Relaxed structures from a DFT study of InMe3 adsorbed on bare anatase TiO2(101)

They can include metastable forms and reference structures, such as a clean host or a free molecule. Learned potentials proposed many of the starting structures, and made any amorphous part.

A slab (C3H9InO96Ti48), relaxed in r2SCAN+rVV10 with the first 36 atoms held:
157
Lattice="11.3252 0 0 0 10.2475 0 0 0 34" pbc="T T F"
O 3.773 1.525 5
O 7.548 1.525 5
O 11.323 1.525 5
O 1.885 6.649 5
O 5.661 6.649 5
O 9.436 6.649 5
O 1.886 3.627 5.66
O 5.661 3.627 5.66
O 9.436 3.627 5.66
O 3.773 8.751 5.66
O 7.548 8.751 5.66
O 11.323 8.751 5.66
Ti 3.774 3.12 5.878
Ti 7.549 3.12 5.878
Ti 11.324 3.12 5.878
Ti 1.886 8.243 5.878
Ti 5.661 8.243 5.878
Ti 9.436 8.243 5.878
Ti 3.773 0.345 6.408
Ti 7.548 0.345 6.408
Ti 11.323 0.345 6.408
O 3.773 5.083 6.402
O 7.548 5.083 6.402
O 11.323 5.083 6.402
Ti 1.885 5.469 6.408
Ti 5.66 5.469 6.408
Ti 9.435 5.469 6.408
O 1.886 10.207 6.402
O 5.661 10.207 6.402
O 9.436 10.207 6.402
O 3.773 2.171 7.378
O 7.549 2.171 7.378
O 11.324 2.171 7.378
O 1.886 7.295 7.378
O 5.661 7.295 7.378
O 9.436 7.295 7.378
O 3.773 10.167 8.448
O 7.548 10.167 8.448
O 1.885 5.036 8.457
O 5.661 5.038 8.452
O 9.436 5.036 8.457
O 11.323 10.167 8.451
Ti 3.773 1.673 9.318
Ti 7.549 1.673 9.319
Ti 11.323 1.674 9.317
Ti 1.886 6.785 9.321
Ti 5.661 6.792 9.321
Ti 9.435 6.785 9.321
O 1.885 2.072 9.371
O 5.661 2.073 9.369
O 9.437 2.072 9.371
O 3.772 7.191 9.37
O 7.549 7.19 9.37
O 11.323 7.189 9.372
O 1.885 8.688 9.934
O 5.661 8.689 9.935
O 9.437 8.688 9.934
O 3.772 3.565 9.953
O 7.549 3.565 9.953
O 11.323 3.564 9.955
Ti 1.885 3.949 10.008
Ti 9.436 3.949 10.009
Ti 5.661 3.952 9.996
Ti 3.772 9.072 9.985
Ti 7.55 9.072 9.985
Ti 11.323 9.069 9.985
O 3.77 0.613 10.84
O 7.552 0.613 10.84
O 11.323 0.613 10.845
O 1.885 5.729 10.849
O 5.661 5.734 10.843
O 9.436 5.729 10.849
O 3.77 8.658 11.947
O 7.551 8.658 11.947
O 1.881 3.522 11.984
O 5.66 3.531 11.967
O 9.44 3.522 11.985
O 11.323 8.657 11.95
Ti 3.772 0.202 12.799
Ti 7.549 0.202 12.799
Ti 11.323 0.208 12.791
Ti 1.887 5.301 12.82
Ti 5.66 5.314 12.816
Ti 9.434 5.301 12.82
O 1.884 0.586 12.866
O 5.66 0.591 12.851
O 9.437 0.586 12.867
O 3.771 5.697 12.859
O 7.55 5.697 12.859
O 11.323 5.695 12.863
O 1.885 7.195 13.424
O 5.66 7.198 13.417
O 9.436 7.195 13.424
O 3.772 2.071 13.454
O 7.549 2.071 13.454
O 11.323 2.064 13.477
Ti 1.887 2.47 13.536
Ti 5.66 2.476 13.496
Ti 9.434 2.47 13.537
Ti 3.771 7.595 13.467
Ti 7.55 7.595 13.467
Ti 11.323 7.585 13.463
O 11.323 9.349 14.333
O 3.777 9.353 14.329
O 7.542 9.352 14.329
O 1.884 4.235 14.369
O 5.66 4.241 14.357
O 9.437 4.235 14.37
O 5.66 2.004 15.436
O 3.774 7.111 15.414
O 7.546 7.111 15.414
O 11.323 7.112 15.421
O 1.899 1.991 15.488
O 9.422 1.991 15.489
Ti 11.322 9.002 16.308
O 1.888 9.357 16.344
O 9.432 9.358 16.342
Ti 1.886 3.822 16.418
Ti 5.66 3.831 16.404
Ti 9.434 3.822 16.418
O 3.771 4.221 16.407
O 7.55 4.22 16.407
O 11.323 4.236 16.41
Ti 3.775 8.957 16.352
Ti 7.545 8.957 16.351
O 5.66 9.34 16.352
Ti 5.66 1.05 16.933
Ti 3.771 6.184 16.927
Ti 7.55 6.184 16.927
Ti 11.323 6.182 16.923
Ti 1.902 1.044 17.024
Ti 9.418 1.044 17.027
O 3.788 0.543 17.135
O 7.531 0.543 17.135
O 11.323 0.541 17.128
O 1.883 5.687 17.16
O 5.66 5.679 17.153
O 9.437 5.687 17.159
O 1.88 2.678 17.842
O 5.66 2.652 17.808
O 9.44 2.68 17.843
O 3.766 7.794 17.78
O 7.556 7.794 17.78
O 11.321 7.821 17.793
H 8.978 9.555 18.847
H 2.351 9.538 18.863
H 1.421 0.762 19.422
H 9.91 0.773 19.42
C 1.767 9.997 19.664
C 9.556 10.01 19.654
In 11.319 8.745 19.956
H 0.861 6.22 20.542
H 10.408 6.235 20.524
H 2.44 10.09 20.517
H 8.875 10.103 20.5
C 11.298 6.776 20.851
H 11.288 6.819 21.94

A slab (C3H9InO96Ti48), relaxed in r2SCAN+rVV10 with the first 36 atoms held:
157
Lattice="11.3252 0 0 0 10.2475 0 0 0 34" pbc="T T F"
O 3.773 1.525 5
O 7.548 1.525 5
O 11.323 1.525 5
O 1.885 6.649 5
O 5.661 6.649 5
O 9.436 6.649 5
O 1.886 3.627 5.66
O 5.661 3.627 5.66
O 9.436 3.627 5.66
O 3.773 8.751 5.66
O 7.548 8.751 5.66
O 11.323 8.751 5.66
Ti 3.774 3.12 5.878
Ti 7.549 3.12 5.878
Ti 11.324 3.12 5.878
Ti 1.886 8.243 5.878
Ti 5.661 8.243 5.878
Ti 9.436 8.243 5.878
Ti 3.773 0.345 6.408
Ti 7.548 0.345 6.408
Ti 11.323 0.345 6.408
O 3.773 5.083 6.402
O 7.548 5.083 6.402
O 11.323 5.083 6.402
Ti 1.885 5.469 6.408
Ti 5.66 5.469 6.408
Ti 9.435 5.469 6.408
O 1.886 10.207 6.402
O 5.661 10.207 6.402
O 9.436 10.207 6.402
O 3.773 2.171 7.378
O 7.549 2.171 7.378
O 11.324 2.171 7.378
O 1.886 7.295 7.378
O 5.661 7.295 7.378
O 9.436 7.295 7.378
O 3.774 10.167 8.45
O 7.548 10.166 8.448
O 11.323 10.167 8.45
O 1.886 5.034 8.464
O 5.659 5.039 8.452
O 9.438 5.039 8.452
Ti -0.001 1.672 9.319
Ti 3.772 1.672 9.319
Ti 7.548 1.673 9.319
Ti 1.886 6.774 9.316
Ti 5.66 6.794 9.321
Ti 9.437 6.794 9.321
O 1.886 2.072 9.373
O 5.66 2.072 9.37
O 9.436 2.072 9.37
O 0 7.189 9.372
O 3.772 7.189 9.372
O 7.548 7.192 9.369
O 7.548 3.565 9.949
O 1.886 8.689 9.933
O 5.66 8.689 9.936
O 9.437 8.689 9.936
O 3.773 3.564 9.954
O 11.324 3.564 9.954
Ti 1.886 3.94 10.032
Ti 5.66 3.952 9.993
Ti 9.437 3.952 9.993
Ti 0.004 9.071 9.986
Ti 3.767 9.071 9.986
Ti 7.548 9.074 9.984
O 0.006 0.613 10.843
O 3.766 0.613 10.844
O 7.548 0.611 10.839
O 5.662 5.734 10.844
O 9.435 5.734 10.844
O 1.886 5.729 10.853
O 0.002 8.658 11.949
O 3.77 8.658 11.949
O 1.886 3.518 12.003
O 5.655 3.53 11.964
O 9.441 3.531 11.964
O 7.548 8.657 11.952
Ti -0.001 0.201 12.801
Ti 3.772 0.201 12.801
Ti 7.548 0.198 12.803
Ti 1.886 5.285 12.807
Ti 5.66 5.318 12.812
Ti 9.436 5.318 12.812
O 1.886 0.582 12.887
O 5.66 0.588 12.851
O 9.436 0.588 12.851
O 0 5.697 12.861
O 3.771 5.696 12.861
O 7.548 5.699 12.861
O 7.548 2.075 13.435
O 1.886 7.199 13.424
O 5.661 7.197 13.423
O 9.436 7.197 13.423
O -0.001 2.066 13.471
O 3.772 2.066 13.471
Ti 5.661 2.474 13.488
Ti 9.436 2.474 13.488
Ti 0.007 7.592 13.466
Ti 3.765 7.592 13.466
Ti 7.548 7.599 13.474
Ti 1.886 2.443 13.604
O 3.784 9.351 14.334
O 7.548 9.356 14.338
O 11.312 9.351 14.334
O 1.886 4.245 14.38
O 5.66 4.235 14.355
O 9.437 4.235 14.355
O 5.676 1.991 15.434
O 9.42 1.991 15.433
O 3.775 7.114 15.415
O 7.548 7.111 15.426
O 11.322 7.114 15.414
O 1.885 2.008 15.537
Ti 3.782 8.964 16.349
Ti 11.315 8.964 16.349
O 1.886 9.389 16.338
Ti 1.886 3.818 16.365
Ti 5.659 3.831 16.388
Ti 9.438 3.831 16.388
O 3.775 4.222 16.4
O 7.548 4.221 16.391
O 11.321 4.222 16.4
Ti 7.548 8.941 16.38
O 5.665 9.34 16.36
O 9.431 9.339 16.36
Ti 5.673 1.047 16.933
Ti 9.424 1.047 16.932
Ti 0.005 6.185 16.924
Ti 3.767 6.185 16.923
Ti 7.548 6.171 16.93
O 3.797 0.541 17.165
O 7.548 0.529 17.17
O 11.299 0.541 17.162
Ti 1.886 0.969 17.159
O 1.886 5.684 17.152
O 5.659 5.673 17.156
O 9.438 5.673 17.156
O 5.67 2.652 17.802
O 9.426 2.652 17.801
O 0.015 7.8 17.777
O 3.756 7.8 17.777
O 7.548 7.778 17.797
O 1.887 2.747 17.873
H 1.89 9.499 18.666
C 1.877 0.078 19.389
H 4.533 2.893 19.819
H 10.569 2.918 19.814
In 1.885 2.339 20.035
H 0.975 10.112 19.972
H 2.761 10.111 19.999
C 3.877 2.807 20.684
C 11.219 2.815 20.682
H 3.893 3.74 21.248
H 4.247 2.008 21.328
H 10.839 2.009 21.311
H 11.208 3.739 21.259

A slab (C3H9InO96Ti48), relaxed in r2SCAN+rVV10 with the first 36 atoms held:
157
Lattice="11.3252 0 0 0 10.2475 0 0 0 34" pbc="T T F"
O 3.773 1.525 5
O 7.548 1.525 5
O 11.323 1.525 5
O 1.885 6.649 5
O 5.661 6.649 5
O 9.436 6.649 5
O 1.886 3.627 5.66
O 5.661 3.627 5.66
O 9.436 3.627 5.66
O 3.773 8.751 5.66
O 7.548 8.751 5.66
O 11.323 8.751 5.66
Ti 3.774 3.12 5.878
Ti 7.549 3.12 5.878
Ti 11.324 3.12 5.878
Ti 1.886 8.243 5.878
Ti 5.661 8.243 5.878
Ti 9.436 8.243 5.878
Ti 3.773 0.345 6.408
Ti 7.548 0.345 6.408
Ti 11.323 0.345 6.408
O 3.773 5.083 6.402
O 7.548 5.083 6.402
O 11.323 5.083 6.402
Ti 1.885 5.469 6.408
Ti 5.66 5.469 6.408
Ti 9.435 5.469 6.408
O 1.886 10.207 6.402
O 5.661 10.207 6.402
O 9.436 10.207 6.402
O 3.773 2.171 7.378
O 7.549 2.171 7.378
O 11.324 2.171 7.378
O 1.886 7.295 7.378
O 5.661 7.295 7.378
O 9.436 7.295 7.378
O 3.773 10.165 8.449
O 7.549 10.165 8.449
O 1.885 5.038 8.455
O 5.661 5.039 8.452
O 9.436 5.038 8.455
O 11.323 10.165 8.451
Ti 3.773 1.671 9.32
Ti 7.548 1.671 9.32
Ti 11.324 1.67 9.32
Ti 1.886 6.787 9.32
Ti 5.661 6.793 9.321
Ti 9.436 6.788 9.32
O 1.886 2.07 9.371
O 5.661 2.072 9.37
O 9.436 2.07 9.371
O 3.772 7.191 9.37
O 7.549 7.191 9.37
O 11.324 7.191 9.372
O 3.773 3.564 9.95
O 7.549 3.564 9.949
O 11.324 3.564 9.948
O 1.885 8.688 9.938
O 5.661 8.689 9.938
O 9.436 8.688 9.938
Ti 1.886 3.948 10.003
Ti 9.437 3.948 10.001
Ti 5.661 3.952 9.993
Ti 3.772 9.073 9.987
Ti 7.55 9.073 9.987
Ti 11.324 9.072 9.989
O -0.001 0.612 10.845
O 3.773 0.609 10.841
O 7.549 0.609 10.841
O 1.885 5.73 10.847
O 5.661 5.735 10.844
O 9.436 5.73 10.847
O 1.88 3.522 11.975
O 5.661 3.533 11.963
O 9.443 3.523 11.973
O 3.772 8.654 11.953
O 7.549 8.653 11.953
O 11.324 8.654 11.954
Ti -0.001 0.197 12.806
Ti 3.774 0.194 12.805
Ti 7.548 0.193 12.805
Ti 1.886 5.304 12.813
Ti 5.661 5.315 12.815
Ti 9.436 5.306 12.812
O 1.886 0.581 12.862
O 5.661 0.579 12.857
O 9.437 0.582 12.861
O 3.772 5.698 12.86
O 7.55 5.698 12.86
O 11.324 5.695 12.864
O 3.775 2.07 13.437
O 7.547 2.07 13.435
O 1.885 7.193 13.43
O 5.661 7.195 13.431
O 9.437 7.193 13.429
O 11.324 2.062 13.477
Ti 1.889 2.464 13.519
Ti 5.661 2.473 13.486
Ti 9.434 2.464 13.515
Ti 3.771 7.594 13.475
Ti 7.551 7.594 13.476
Ti 11.324 7.591 13.474
O 3.773 9.349 14.34
O 7.55 9.349 14.341
O 11.323 9.35 14.338
O 1.888 4.229 14.36
O 5.66 4.233 14.355
O 9.434 4.229 14.358
O 5.663 1.992 15.429
O 3.772 7.104 15.425
O 7.551 7.104 15.427
O 11.323 7.117 15.427
O 1.93 1.981 15.467
O 9.392 1.981 15.462
Ti 1.877 3.823 16.39
Ti 5.66 3.821 16.398
Ti 9.443 3.824 16.386
O 3.771 4.208 16.407
O 7.55 4.209 16.404
O 11.323 4.227 16.374
Ti 3.777 8.938 16.374
Ti 7.547 8.937 16.376
Ti -0.001 8.962 16.357
O 1.889 9.347 16.372
O 5.662 9.323 16.367
O 9.434 9.346 16.373
Ti 5.663 1.04 16.924
Ti 3.77 6.166 16.932
Ti 7.551 6.166 16.933
Ti 11.324 6.186 16.938
Ti 1.915 1.031 16.996
Ti 9.408 1.033 16.989
O 3.794 0.534 17.145
O 7.531 0.533 17.147
O 11.323 0.58 17.092
O 1.883 5.671 17.157
O 5.661 5.664 17.156
O 9.439 5.67 17.16
O 5.661 2.638 17.804
O 1.833 2.676 17.82
O 9.482 2.675 17.815
O -0.001 7.801 17.789
O 3.769 7.774 17.794
O 7.554 7.774 17.796
H 1.895 9.574 18.967
H 9.454 9.606 18.981
C 1.841 0.174 19.658
C 9.516 0.195 19.685
H 2.782 0.726 19.658
H 8.584 0.763 19.683
In 0.02 1.428 19.686
H 10.689 4.045 19.838
H 1.067 3.861 20.335
C 0.061 3.452 20.432
H 1.765 9.942 20.641
H 9.578 9.95 20.662
H 11.076 3.502 21.476

A slab (C3H9InO96Ti48), relaxed in r2SCAN+rVV10 with the first 36 atoms held:
157
Lattice="11.3252 0 0 0 10.2475 0 0 0 34" pbc="T T F"
O 3.773 1.525 5
O 7.548 1.525 5
O 11.323 1.525 5
O 1.885 6.649 5
O 5.661 6.649 5
O 9.436 6.649 5
O 1.886 3.627 5.66
O 5.661 3.627 5.66
O 9.436 3.627 5.66
O 3.773 8.751 5.66
O 7.548 8.751 5.66
O 11.323 8.751 5.66
Ti 3.774 3.12 5.878
Ti 7.549 3.12 5.878
Ti 11.324 3.12 5.878
Ti 1.886 8.243 5.878
Ti 5.661 8.243 5.878
Ti 9.436 8.243 5.878
Ti 3.773 0.345 6.408
Ti 7.548 0.345 6.408
Ti 11.323 0.345 6.408
O 3.773 5.083 6.402
O 7.548 5.083 6.402
O 11.323 5.083 6.402
Ti 1.885 5.469 6.408
Ti 5.66 5.469 6.408
Ti 9.435 5.469 6.408
O 1.886 10.207 6.402
O 5.661 10.207 6.402
O 9.436 10.207 6.402
O 3.773 2.171 7.378
O 7.549 2.171 7.378
O 11.324 2.171 7.378
O 1.886 7.295 7.378
O 5.661 7.295 7.378
O 9.436 7.295 7.378
O 1.886 5.038 8.453
O 5.662 5.037 8.454
O 9.436 5.035 8.451
O 3.773 10.162 8.451
O 7.547 10.162 8.453
O 11.324 10.162 8.453
Ti 0.002 1.658 9.316
Ti 3.777 1.659 9.317
Ti 7.544 1.659 9.317
Ti 1.887 6.79 9.31
Ti 5.659 6.785 9.316
Ti 9.434 6.796 9.3
O 1.886 2.057 9.386
O 5.662 2.057 9.387
O 9.437 2.058 9.383
O 3.773 7.18 9.387
O 7.548 7.179 9.388
O 11.322 7.178 9.388
O 3.774 3.562 9.938
O 7.549 3.562 9.938
O 11.324 3.563 9.936
O 1.885 8.687 9.932
O 5.661 8.688 9.934
O 9.435 8.686 9.929
Ti 1.888 3.936 9.985
Ti 5.661 3.941 9.994
Ti 9.436 3.927 9.978
Ti 3.774 9.064 9.991
Ti 7.546 9.064 9.992
Ti 11.324 9.062 9.992
O 9.432 5.723 10.848
O 3.776 0.599 10.853
O 7.553 0.601 10.856
O 11.321 0.6 10.857
O 1.888 5.725 10.855
O 5.656 5.723 10.857
O 1.881 3.512 11.965
O 5.668 3.512 11.968
O 9.44 3.507 11.976
O 3.77 8.635 11.96
O 7.553 8.637 11.961
O 11.319 8.632 11.962
Ti 9.431 5.336 12.731
Ti 0.009 0.157 12.793
Ti 3.784 0.16 12.796
Ti 7.534 0.16 12.797
Ti 1.883 5.312 12.767
Ti 5.657 5.295 12.793
O 1.888 0.544 12.882
O 5.664 0.54 12.886
O 9.438 0.548 12.9
O 3.769 5.649 12.908
O 7.547 5.66 12.893
O 11.319 5.663 12.886
O -0.001 2.046 13.45
O 7.553 2.05 13.441
O 3.778 2.056 13.413
O 1.884 7.175 13.423
O 5.657 7.177 13.412
O 9.432 7.179 13.427
Ti 1.894 2.426 13.46
Ti 5.662 2.449 13.486
Ti 9.438 2.408 13.458
Ti 3.773 7.565 13.481
Ti 7.539 7.566 13.481
Ti 11.324 7.561 13.485
O 1.853 4.195 14.388
O 5.671 4.187 14.391
O 9.435 4.229 14.388
O 0.009 9.308 14.368
O 3.777 9.31 14.37
O 7.534 9.312 14.372
O 1.935 1.932 15.419
O 5.661 1.918 15.43
O 0 7.042 15.441
O 3.784 7.046 15.427
O 7.519 7.048 15.431
O 9.433 1.973 15.486
Ti 9.425 3.873 16.191
Ti 1.884 3.806 16.27
Ti 0.027 8.856 16.346
Ti 5.647 3.751 16.355
Ti 3.785 8.85 16.364
Ti 7.507 8.851 16.359
O 1.884 9.256 16.43
O 9.431 9.273 16.379
O 3.756 4.08 16.483
O 7.562 4.064 16.536
O 11.3 4.072 16.544
O 5.662 9.242 16.454
Ti 1.92 0.95 16.882
Ti 9.431 0.857 16.859
Ti 5.649 0.985 16.934
Ti 3.776 6.092 16.927
Ti 7.523 6.098 16.936
Ti 11.322 6.11 16.963
O 3.767 0.471 17.128
O 11.313 0.494 17.11
O 1.882 5.596 17.09
O 5.654 5.583 17.123
O 9.422 5.613 17.097
O 7.568 0.49 17.164
O 5.629 2.541 17.824
O 3.763 7.675 17.805
O 7.554 7.684 17.807
O 11.316 7.711 17.808
O 1.793 2.521 17.855
O 9.514 2.479 18.078
H 7.534 2.62 18.733
C 8.543 2.74 19.117
In 0.203 2.749 19.281
H 10.521 5.297 19.333
H 8.675 3.765 19.474
H 0.982 5.354 19.461
C 0.078 4.835 19.783
H 10.642 0.252 19.946
H 1.075 0.29 20.045
H 8.707 2.05 19.95
C 0.167 0.846 20.281
H 11.312 4.968 20.861
H 0.107 0.969 21.363

The free adsorbate (C3H9In), relaxed in r2SCAN+rVV10:
13
C3H9In
In 0.001 0.02 -0.012
C -0.013 -2.015 0.745
H -0.036 -1.991 1.837
H 0.882 -2.558 0.442
H -0.894 -2.558 0.405
C -1.884 1.027 -0.381
H -2.522 0.968 0.502
H -2.411 0.531 -1.198
H -1.742 2.074 -0.645
C 1.897 1.006 -0.376
H 2.519 0.965 0.519
H 2.435 0.485 -1.171
H 1.767 2.047 -0.668
